Relaxed surfaces of HfTiN2 (R-3m)

Miller indices refer to the conventional cell with roughly a = 3.1 Å, c = 15.1 Å. A slab's termination, or an adsorbate's site, needn't be the most stable one. Unless it was free, the lattice is the bulk crystal's, which may come from another functional.

A (10-14) slab with O added as an adsorbate (Hf8N16OTi8), relaxed in RPBE with the first 16 atoms held:
33
Lattice="-6.3045 0 0 -3.1522 -6.2553 0 0 0 21.7075" pbc="T T F"
N -6.304 -3.174 6.232
N -3.152 -3.174 6.232
N -6.304 -0.098 6.212
N -3.152 -0.098 6.212
Hf -7.881 -4.787 6.335
Hf -4.728 -4.787 6.335
Ti -4.728 -1.585 6.444
Ti -1.576 -1.585 6.444
N -7.881 -4.786 8.455
N -4.728 -4.786 8.455
Hf -6.304 -3.18 8.529
Hf -3.152 -3.18 8.529
N -4.728 -1.584 8.468
N -1.576 -1.584 8.468
Ti -6.304 -0.084 8.478
Ti -3.152 -0.084 8.478
Ti -7.881 -4.785 10.648
Ti -4.728 -4.758 10.719
N -6.307 -3.202 10.737
N -3.15 -3.202 10.737
Hf -4.728 -1.54 10.67
Hf -1.576 -1.545 10.725
N -6.297 -6.255 10.809
N -3.16 -6.255 10.809
N -7.881 -4.595 12.701
Ti -6.276 -3.226 12.718
Ti -3.18 -3.226 12.718
N -4.728 -1.807 12.795
N -4.728 -4.735 13.015
N -1.576 -1.625 12.991
Hf -6.21 -0.032 13.182
Hf -3.247 -0.032 13.182
O -4.728 -0.017 14.594

A (10-14) slab with O added as an adsorbate (Hf8N16OTi8), relaxed in RPBE with the first 16 atoms held:
33
Lattice="-6.3045 0 0 -3.1522 -6.2553 0 0 0 21.7075" pbc="T T F"
N -6.304 -3.174 6.232
N -3.152 -3.174 6.232
N -6.304 -0.098 6.212
N -3.152 -0.098 6.212
Hf -7.881 -4.787 6.335
Hf -4.728 -4.787 6.335
Ti -4.728 -1.585 6.444
Ti -1.576 -1.585 6.444
N -7.881 -4.786 8.455
N -4.728 -4.786 8.455
Hf -6.304 -3.18 8.529
Hf -3.152 -3.18 8.529
N -4.728 -1.584 8.468
N -1.576 -1.584 8.468
Ti -6.304 -0.084 8.478
Ti -3.152 -0.084 8.478
Ti -7.906 -4.68 10.663
Ti -4.703 -4.68 10.664
Hf -4.707 -1.622 10.686
Hf -1.598 -1.622 10.686
N -6.304 -6.241 10.77
N -6.304 -3.194 10.764
N -3.152 -3.198 10.754
N 0 0 10.752
Ti -6.305 -3.179 12.768
Hf -6.304 -6.238 12.877
Hf -3.152 -6.212 12.864
N -7.856 -4.673 12.918
N -4.753 -4.673 12.918
N -4.751 -1.56 12.941
N -1.553 -1.56 12.941
Ti -3.151 -3.12 13.388
O -3.15 -3.151 15.035
